Relaxed surfaces of Pt7SnSi2 (I4/mmm)

Miller indices refer to the conventional cell with roughly a = 4.0 Å, c = 20.1 Å. A slab's termination, or an adsorbate's site, needn't be the most stable one. Unless it was free, the lattice is the bulk crystal's, which may come from another functional.

A (116) slab with C added as an adsorbate (1 C, 28 Pt, 8 Si and 4 Sn atoms), relaxed in RPBE with the first 20 atoms held:
41
Lattice="5.7024 0 0 0 13.2481 0 0 0 21.4073" pbc="T T F"
Pt 1.46 1.595 6.018
Pt 4.242 1.595 6.018
Sn 0 4.079 6.101
Si 0 12.778 6.057
Pt 2.851 4.126 6.203
Pt 1.376 10.701 6.217
Pt 4.326 10.701 6.217
Si 0 8.66 6.303
Pt 1.407 6.62 6.555
Pt 4.295 6.62 6.555
Si 2.851 10.896 8.14
Pt 1.433 12.928 8.05
Pt 4.269 12.928 8.05
Pt 0 2.206 8.428
Sn 2.851 2.277 8.377
Pt 1.432 8.813 8.356
Pt 4.27 8.813 8.356
Si 2.851 6.75 8.519
Pt 1.41 4.757 8.745
Pt 4.292 4.757 8.745
Pt 1.428 11.053 10.159
Pt 4.276 11.053 10.159
Si 0.001 9.046 10.388
Sn 0.001 0.27 10.478
Pt 1.415 6.991 10.543
Pt 4.288 6.991 10.543
Pt 2.853 0.306 10.596
Si 0 4.877 10.752
Pt 1.421 2.821 10.886
Pt 4.277 2.824 10.885
Pt 1.411 9.134 12.395
Pt 4.294 9.134 12.396
Si 2.852 7.13 12.576
Pt 1.459 5.121 12.69
Pt 4.243 5.122 12.69
Sn 2.85 11.495 12.677
Si 2.851 3.116 12.897
Pt 1.464 0.949 13.023
Pt 4.247 0.955 13.018
Pt 5.701 11.611 13.081
C 0.001 0.124 13.957

A (116) slab with C added as an adsorbate (1 C, 28 Pt, 8 Si and 4 Sn atoms), relaxed in RPBE with the first 20 atoms held:
41
Lattice="5.7024 0 0 0 13.2481 0 0 0 21.4073" pbc="T T F"
Pt 1.46 1.595 6.018
Pt 4.242 1.595 6.018
Sn 0 4.079 6.101
Si 0 12.778 6.057
Pt 2.851 4.126 6.203
Pt 1.376 10.701 6.217
Pt 4.326 10.701 6.217
Si 0 8.66 6.303
Pt 1.407 6.62 6.555
Pt 4.295 6.62 6.555
Si 2.851 10.896 8.14
Pt 1.433 12.928 8.05
Pt 4.269 12.928 8.05
Pt 0 2.206 8.428
Sn 2.851 2.277 8.377
Pt 1.432 8.813 8.356
Pt 4.27 8.813 8.356
Si 2.851 6.75 8.519
Pt 1.41 4.757 8.745
Pt 4.292 4.757 8.745
Pt 1.438 11.046 10.191
Pt 4.264 11.047 10.191
Si 0 9.071 10.354
Sn 0 0.267 10.534
Pt 2.85 0.355 10.465
Pt 1.419 7.025 10.572
Pt 4.284 7.025 10.572
Pt 1.414 2.879 10.842
Pt 4.287 2.879 10.841
Si 0 4.915 10.766
Pt 1.445 9.165 12.474
Pt 4.259 9.166 12.475
Si 2.852 7.06 12.638
Pt 1.468 5.076 12.697
Pt 4.236 5.076 12.697
Sn 2.854 11.904 12.744
Si 2.852 3.031 12.833
Pt 1.367 1.015 12.911
Pt 4.344 1.013 12.908
Pt 0.004 11.695 13.113
C 0.001 9.831 13.627

A (116) slab with O added as an adsorbate (1 O, 28 Pt, 8 Si and 4 Sn atoms), relaxed in RPBE with the first 20 atoms held:
41
Lattice="5.7024 0 0 0 13.2481 0 0 0 21.4073" pbc="T T F"
Pt 1.46 1.595 6.018
Pt 4.242 1.595 6.018
Sn 0 4.079 6.101
Si 0 12.778 6.057
Pt 2.851 4.126 6.203
Pt 1.376 10.701 6.217
Pt 4.326 10.701 6.217
Si 0 8.66 6.303
Pt 1.407 6.62 6.555
Pt 4.295 6.62 6.555
Si 2.851 10.896 8.14
Pt 1.433 12.928 8.05
Pt 4.269 12.928 8.05
Pt 0 2.206 8.428
Sn 2.851 2.277 8.377
Pt 1.432 8.813 8.356
Pt 4.27 8.813 8.356
Si 2.851 6.75 8.519
Pt 1.41 4.757 8.745
Pt 4.292 4.757 8.745
Pt 1.442 11.09 10.177
Pt 4.254 11.069 10.172
Pt 2.89 0.44 10.426
Si 0.007 9.089 10.367
Sn 5.689 0.289 10.482
Pt 1.413 7.013 10.541
Pt 4.286 7.026 10.499
Si 0.03 4.932 10.759
Pt 1.387 2.876 10.931
Pt 4.247 2.96 11.034
Pt 4.275 9.169 12.343
Pt 1.431 9.209 12.354
Si 2.86 7.231 12.548
Pt 1.577 5.226 12.645
Pt 4.35 5.311 12.653
Pt 1.341 0.71 12.824
Sn 2.828 11.615 12.844
Pt 5.617 11.576 12.782
Pt 4.302 0.812 12.888
Si 2.754 2.663 12.95
O 2.431 3.795 14.085

A (116) slab with O added as an adsorbate (1 O, 28 Pt, 8 Si and 4 Sn atoms), relaxed in RPBE with the first 20 atoms held:
41
Lattice="5.7024 0 0 0 13.2481 0 0 0 21.4073" pbc="T T F"
Pt 1.46 1.595 6.018
Pt 4.242 1.595 6.018
Sn 0 4.079 6.101
Si 0 12.778 6.057
Pt 2.851 4.126 6.203
Pt 1.376 10.701 6.217
Pt 4.326 10.701 6.217
Si 0 8.66 6.303
Pt 1.407 6.62 6.555
Pt 4.295 6.62 6.555
Si 2.851 10.896 8.14
Pt 1.433 12.928 8.05
Pt 4.269 12.928 8.05
Pt 0 2.206 8.428
Sn 2.851 2.277 8.377
Pt 1.432 8.813 8.356
Pt 4.27 8.813 8.356
Si 2.851 6.75 8.519
Pt 1.41 4.757 8.745
Pt 4.292 4.757 8.745
Pt 1.445 11.081 10.172
Pt 4.257 11.081 10.172
Pt 2.851 0.429 10.431
Si 0 9.095 10.368
Sn 0 0.291 10.491
Pt 1.412 7.026 10.519
Pt 4.29 7.026 10.519
Si 0 4.94 10.763
Pt 1.418 2.916 10.965
Pt 4.285 2.916 10.965
Pt 1.429 9.202 12.35
Pt 4.273 9.202 12.35
Si 2.851 7.246 12.542
Pt 1.479 5.263 12.635
Pt 4.224 5.263 12.635
Pt 0 11.594 12.772
Sn 2.851 11.637 12.837
Pt 1.369 0.787 12.865
Pt 4.333 0.787 12.865
Si 2.851 2.687 12.929
O 2.851 3.887 14.047

A (116) slab (28 Pt, 8 Si and 4 Sn atoms), relaxed in RPBE with the first 20 atoms held:
40
Lattice="5.7024 0 0 0 13.2481 0 0 0 21.4073" pbc="T T F"
Pt 1.46 1.595 6.018
Pt 4.242 1.595 6.018
Sn 0 4.079 6.101
Si 0 12.778 6.057
Pt 2.851 4.126 6.203
Pt 1.376 10.701 6.217
Pt 4.326 10.701 6.217
Si 0 8.66 6.303
Pt 1.407 6.62 6.555
Pt 4.295 6.62 6.555
Si 2.851 10.896 8.14
Pt 1.433 12.928 8.05
Pt 4.269 12.928 8.05
Pt 0 2.206 8.428
Sn 2.851 2.277 8.377
Pt 1.432 8.813 8.356
Pt 4.27 8.813 8.356
Si 2.851 6.75 8.519
Pt 1.41 4.757 8.745
Pt 4.292 4.757 8.745
Pt 1.44 11.06 10.162
Pt 4.261 11.056 10.16
Si 5.702 9.064 10.391
Sn 0.001 0.289 10.544
Pt 2.858 0.354 10.484
Pt 1.417 6.998 10.552
Pt 4.283 6.996 10.551
Si 0.002 4.913 10.772
Pt 1.418 2.88 10.857
Pt 4.283 2.883 10.859
Pt 4.252 9.19 12.347
Pt 1.44 9.195 12.35
Si 2.849 7.147 12.604
Pt 1.476 5.107 12.695
Pt 4.229 5.108 12.691
Pt 5.688 11.685 12.706
Sn 2.841 11.743 12.821
Pt 1.376 0.969 12.898
Pt 4.309 0.977 12.907
Si 2.851 3.032 12.85
